Relaxed surfaces of UTaC2 (R-3m)

Miller indices refer to the conventional cell with roughly a = 3.2 Å, c = 16.9 Å. A slab's termination, or an adsorbate's site, needn't be the most stable one. Unless it was free, the lattice is the bulk crystal's, which may come from another functional.

A (10-14) slab (16 C, 8 Ta and 8 U atoms), relaxed in RPBE:
32
Lattice="3.2712 0 0 0 13.5747 0 0 0 22.6403" pbc="T T F"
U 1.636 1.603 7.737
C 0 3.452 7.714
U 1.636 8.39 7.737
C 0 10.239 7.714
C 0 6.594 7.817
C 0 13.382 7.817
Ta 1.636 5.009 7.977
Ta 1.636 11.796 7.977
C 1.636 5.029 10.053
C 1.636 11.816 10.053
C 1.636 1.363 10.19
U 0 3.153 10.198
Ta 0 6.592 10.162
C 1.636 8.151 10.19
U 0 9.94 10.198
Ta 0 13.379 10.162
U 1.636 4.73 12.443
U 1.636 11.517 12.443
Ta 1.636 1.291 12.478
C 0 6.52 12.45
Ta 1.636 8.079 12.478
C 0 13.307 12.45
C 0 2.854 12.587
C 0 9.642 12.587
Ta 0 2.874 14.663
Ta 0 9.662 14.663
C 1.636 1.289 14.823
C 1.636 8.076 14.823
C 1.636 4.431 14.926
U 0 6.28 14.903
C 1.636 11.218 14.926
U 0 13.068 14.903

A (10-14) slab with O added as an adsorbate (32 C, 1 O, 16 Ta and 16 U atoms, net moment 0.4 μB), relaxed in RPBE with the first 32 atoms held:
65
Lattice="6.5424 0 0 0 13.5747 0 0 0 22.6403" pbc="T T F"
U 1.636 1.603 6.487
U 4.907 1.603 6.487
C 0 3.452 6.464
C 3.271 3.452 6.464
U 1.636 8.39 6.487
U 4.907 8.39 6.487
C 0 10.239 6.464
C 3.271 10.239 6.464
C 0 6.594 6.567
C 3.271 6.594 6.567
C 0 13.382 6.567
C 3.271 13.382 6.567
Ta 1.636 5.009 6.727
Ta 4.907 5.009 6.727
Ta 1.636 11.796 6.727
Ta 4.907 11.796 6.727
C 1.636 5.029 8.803
C 4.907 5.029 8.803
C 1.636 11.816 8.803
C 4.907 11.816 8.803
C 1.636 1.363 8.94
C 4.907 1.363 8.94
U 0 3.153 8.948
U 3.271 3.153 8.948
Ta 0 6.592 8.912
Ta 3.271 6.592 8.912
C 1.636 8.151 8.94
C 4.907 8.151 8.94
U 0 9.94 8.948
U 3.271 9.94 8.948
Ta 0 13.379 8.912
Ta 3.271 13.379 8.912
Ta 1.635 1.297 11.22
Ta 4.907 1.297 11.223
U 1.635 4.744 11.197
U 4.907 4.765 11.223
C 3.271 6.509 11.249
C 6.542 6.509 11.249
Ta 1.635 8.08 11.245
U 1.636 11.53 11.18
U 4.907 11.524 11.181
C 0 13.312 11.202
C 3.271 13.312 11.201
C 3.275 2.874 11.333
C 6.538 2.874 11.333
Ta 4.907 8.075 11.261
C 3.276 9.644 11.328
C 6.537 9.644 11.328
Ta 3.272 2.89 13.398
Ta 6.54 2.89 13.398
Ta 3.272 9.699 13.398
Ta 6.541 9.699 13.398
C 1.635 4.385 13.461
C 1.636 8.193 13.503
C 1.635 1.32 13.567
C 4.907 1.301 13.561
C 4.905 8.128 13.629
C 4.905 4.485 13.652
C 1.636 11.266 13.669
C 4.907 11.29 13.652
U 0.01 13.097 13.663
U 3.262 13.097 13.664
U 0.088 6.355 13.897
U 3.179 6.356 13.893
O 1.622 6.277 15.37
